Relaxed structures: R-3m B6As(0001) on P63/mmc MoTe2(0001)

1 cell of B6As(0001) on 3 of MoTe2(0001), with [2-1-10] along [1-100]; the film is strained by +0.2% and +0.2% in the plane and +0.0% along its normal. The learned potential PET-MAD placed the film on the substrate, for up to three pairs of terminations. DFT then relaxed up to 6 Å on each side of the interface, with the rest of the substrate held and the rest of the film rigid, and the same atoms of each slab alone.

The interface (10 As, 60 B, 12 Mo and 24 Te atoms), relaxed in r2SCAN+rVV10:
106
Lattice="0 6.1415 0 -5.3187 -3.0708 0 0 0 60.48" pbc="T T F"
Te -3.551 -2.047 7.637
Te -1.778 1.024 7.637
Te -0.005 4.094 7.637
Mo -1.78 -1.023 9.427
Mo -3.553 2.048 9.427
Mo -0.007 2.048 9.427
Te -3.552 -2.047 11.221
Te -1.779 1.024 11.221
Te -0.006 4.094 11.221
Te -1.773 -1.024 14.699
Te -3.546 2.047 14.699
Te 0 2.047 14.699
Mo -3.546 -2.047 16.494
Mo -1.773 1.024 16.494
Mo 0 4.094 16.494
Te -1.773 -1.024 18.289
Te -3.546 2.047 18.289
Te 0 2.047 18.289
Te -3.546 -2.047 21.818
Te -1.773 1.024 21.818
Te 0 4.094 21.818
Mo -1.773 -1.024 23.614
Mo -3.546 2.047 23.614
Mo 0 2.047 23.614
Te -3.546 -2.047 25.409
Te -1.773 1.024 25.409
Te 0 4.094 25.409
Te -5.315 -1.04 28.869
Te -1.78 -1.002 28.857
Te -3.584 2.053 28.932
Mo -3.513 -1.977 30.69
Mo -1.776 1.022 30.67
Mo -0.077 4.034 30.676
Te -3.629 2.03 32.422
Te -5.292 -1.065 32.495
Te -1.765 -0.944 32.496
B -4.12 -0.749 34.585
B -2.598 -0.011 34.588
B -3.995 0.94 34.576
As -1.806 3.131 34.904
B -2.808 -1.403 35.589
B -5.229 0.132 35.578
B -2.691 1.46 35.582
B -4.433 -1.31 36.221
B -1.958 0.01 36.224
B -4.34 1.495 36.214
As -0.031 0.065 36.696
B -3.05 -0.905 37.294
B -4.683 0.094 37.288
B -3.003 1.01 37.29
B -2.34 2.178 38.443
B -0.707 3.152 38.443
B -2.366 4.08 38.445
As -0.03 0.065 39.082
B -0.993 1.759 39.52
B -3.402 3.122 39.521
B -1.016 4.527 39.521
B -2.591 1.745 40.186
B -0.206 3.149 40.185
B -2.616 4.513 40.186
As -3.578 0.065 40.64
B -1.25 2.187 41.261
B -2.902 3.132 41.262
B -1.258 4.09 41.261
B -0.583 1.014 42.402
B -4.252 3.14 42.403
B -0.577 5.254 42.403
As -3.576 0.065 43.029
B -4.562 -1.615 43.48
B -1.629 0.051 43.479
B -4.539 1.759 43.479
B -0.843 1.443 44.145
B -3.752 3.149 44.144
B -0.818 4.816 44.145
As -1.805 3.136 44.598
B -4.804 -2.052 45.22
B -1.129 0.061 45.221
B -4.796 2.187 45.22
B -4.123 -0.888 46.362
B -2.479 0.07 46.361
B -4.128 1.014 46.361
As -1.803 3.135 46.988
B -2.766 -1.312 47.437
B -5.175 0.051 47.438
B -2.789 1.456 47.438
B -4.364 -1.326 48.103
B -1.979 0.078 48.103
B -4.389 1.443 48.103
As -0.032 0.064 48.512
B -3.02 -0.888 49.174
B -4.68 0.059 49.175
B -3.03 1.022 49.176
B -2.357 2.179 50.327
B -0.7 3.132 50.325
B -2.354 4.093 50.322
As -0.029 0.066 50.898
B -0.986 1.717 51.386
B -3.44 3.137 51.383
B -0.983 4.554 51.38
B -2.657 -1.523 52.036
B -2.661 1.656 52.04
B -0.093 3.137 52.039
As -3.577 0.065 52.892
B -1.341 2.337 52.929
B -2.731 3.142 52.929
B -1.338 3.945 52.927

The strained slab of R-3m B6As(0001) alone (10 As and 60 B atoms), relaxed in r2SCAN+rVV10:
70
Lattice="0 6.1415 0 -5.3187 -3.0708 0 0 0 32" pbc="T T F"
B -4.041 -0.727 6.863
B -2.669 0.063 6.863
B -4.039 0.856 6.862
As -1.81 3.135 6.943
B -2.735 -1.409 7.765
B -5.282 0.066 7.765
B -2.731 1.535 7.765
B -4.403 -1.352 8.421
B -1.946 0.062 8.421
B -4.399 1.482 8.421
As -0.037 0.064 8.908
B -3.036 -0.888 9.48
B -4.68 0.067 9.48
B -3.032 1.013 9.48
B -2.353 2.182 10.631
B -0.713 3.141 10.631
B -2.364 4.082 10.631
As -0.037 0.064 11.281
B -0.999 1.757 11.709
B -3.408 3.121 11.71
B -1.022 4.525 11.711
B -2.597 1.744 12.376
B -0.212 3.148 12.375
B -2.622 4.512 12.375
As -3.584 0.064 12.829
B -1.256 2.186 13.45
B -2.908 3.13 13.451
B -1.264 4.088 13.451
B -0.589 1.013 14.592
B -4.258 3.139 14.592
B -0.583 5.253 14.593
As -3.582 0.064 15.219
B -4.568 -1.616 15.669
B -1.635 0.05 15.669
B -4.545 1.757 15.668
B -0.849 1.442 16.334
B -3.758 3.148 16.333
B -0.824 4.814 16.334
As -1.811 3.135 16.788
B -4.81 -2.053 17.409
B -1.135 0.06 17.41
B -4.802 2.186 17.409
B -4.129 -0.889 18.552
B -2.486 0.069 18.551
B -4.135 1.013 18.551
As -1.809 3.134 19.177
B -2.772 -1.313 19.627
B -5.181 0.05 19.628
B -2.795 1.455 19.628
B -4.37 -1.327 20.293
B -1.985 0.077 20.292
B -4.395 1.442 20.293
As -0.038 0.063 20.701
B -3.026 -0.889 21.364
B -4.686 0.058 21.364
B -3.037 1.021 21.365
B -2.364 2.178 22.516
B -0.706 3.131 22.514
B -2.36 4.091 22.511
As -0.036 0.065 23.088
B -0.992 1.716 23.576
B -3.446 3.136 23.573
B -0.989 4.553 23.57
B -2.663 -1.524 24.225
B -2.667 1.655 24.23
B -0.1 3.136 24.228
As -3.583 0.064 25.081
B -1.347 2.336 25.119
B -2.737 3.141 25.118
B -1.344 3.944 25.117
